Relaxed crystal structures

Pa3As4 (I-43d), no spin, relaxed in r2SCAN:
{"group": "I-43d", "cell": {"a": 8.563}, "sites": [["Pa", "12a", 0.375, 0, 0.25], ["As", "16c", 0.0783, 0.0783, 0.0783]]}

Pa3As4 (I-43d), relaxed in PBEsol:
{"group": "I-43d", "cell": {"a": 8.458}, "sites": [["Pa", "12a", 0.375, 0, 0.25], ["As", "16c", 0.0795, 0.0795, 0.0795]]}

PaAsTe (P4/nmm), relaxed in r2SCAN:
{"group": "P4/nmm", "origin": 2, "cell": {"a": 4.29, "c": 8.473}, "sites": [["Pa", "2c", 0.25, 0.25, 0.2363], ["As", "2a", 0.75, 0.25, 0], ["Te", "2c", 0.25, 0.25, 0.6301]]}

PaSbAs (P4/nmm), relaxed in r2SCAN:
{"group": "P4/nmm", "origin": 2, "cell": {"a": 4.208, "c": 8.431}, "sites": [["Pa", "2c", 0.25, 0.25, 0.2483], ["As", "2a", 0.75, 0.25, 0], ["Sb", "2c", 0.25, 0.25, 0.632]]}

Pa2GeAsTe2 (P42/mmc), relaxed in r2SCAN:
{"group": "P4_2/mmc", "cell": {"a": 4.207, "c": 17.241}, "sites": [["Pa", "4i", 0, 0.5, 0.1175], ["Ge", "2a", 0, 0, 0], ["As", "2b", 0.5, 0.5, 0], ["Te", "4i", 0, 0.5, 0.3141]]}

Pa2GeAsTe2 (P42/mmc), relaxed in PBEsol:
{"group": "P4_2/mmc", "cell": {"a": 4.129, "c": 16.958}, "sites": [["Pa", "4i", 0, 0.5, 0.1191], ["Ge", "2a", 0, 0, 0], ["As", "2b", 0.5, 0.5, 0], ["Te", "4i", 0, 0.5, 0.3144]]}

PaGe2Si (P4/mmm), relaxed in r2SCAN:
{"group": "P4/mmm", "cell": {"a": 4.196, "c": 4.233}, "sites": [["Pa", "1a", 0, 0, 0], ["Si", "1c", 0.5, 0.5, 0], ["Ge", "2e", 0, 0.5, 0.5]]}

PaGe2Si (P42/mmc), relaxed in r2SCAN:
{"group": "P4_2/mmc", "cell": {"a": 4.221, "c": 8.369}, "sites": [["Pa", "2e", 0, 0, 0.25], ["Ge", "2f", 0.5, 0.5, 0.25], ["Si", "2c", 0, 0.5, 0], ["Ge", "2d", 0, 0.5, 0.5]]}

Pa3Ge7Si2 (P4/mmm), relaxed in r2SCAN:
{"group": "P4/mmm", "cell": {"a": 4.215, "c": 12.715}, "sites": [["Pa", "1a", 0, 0, 0], ["Pa", "2g", 0, 0, 0.3346], ["Ge", "1c", 0.5, 0.5, 0], ["Si", "2h", 0.5, 0.5, 0.3336], ["Ge", "4i", 0, 0.5, 0.1693], ["Ge", "2e", 0, 0.5, 0.5]]}

Pa4Ge9Si3 (P4/mmm), relaxed in r2SCAN:
{"group": "P4/mmm", "cell": {"a": 4.218, "c": 16.889}, "sites": [["Pa", "1a", 0, 0, 0], ["Pa", "2g", 0, 0, 0.2514], ["Pa", "1b", 0, 0, 0.5], ["Ge", "1c", 0.5, 0.5, 0], ["Si", "2h", 0.5, 0.5, 0.2505], ["Si", "1d", 0.5, 0.5, 0.5], ["Ge", "4i", 0, 0.5, 0.1271], ["Ge", "4i", 0, 0.5, 0.3757]]}

Pa3Ge7Si2 (Amm2), relaxed in r2SCAN:
{"group": "Amm2", "cell": {"a": 4.082, "b": 4.008, "c": 29.371}, "sites": [["Pa", "2b", 0.5, 0, 0.5548], ["Pa", "2b", 0.5, 0, 0.7072], ["Pa", "2b", 0.5, 0, 0.9424], ["Si", "2a", 0, 0, 0.0217], ["Si", "2a", 0, 0, 0.4745], ["Ge", "2b", 0.5, 0, 0.1281], ["Ge", "2b", 0.5, 0, 0.284], ["Ge", "2b", 0.5, 0, 0.3681], ["Ge", "2a", 0, 0, 0.628], ["Ge", "2a", 0, 0, 0.7838], ["Ge", "2a", 0, 0, 0.8683], ["Ge", "2a", 0, 0, 0.1997]]}
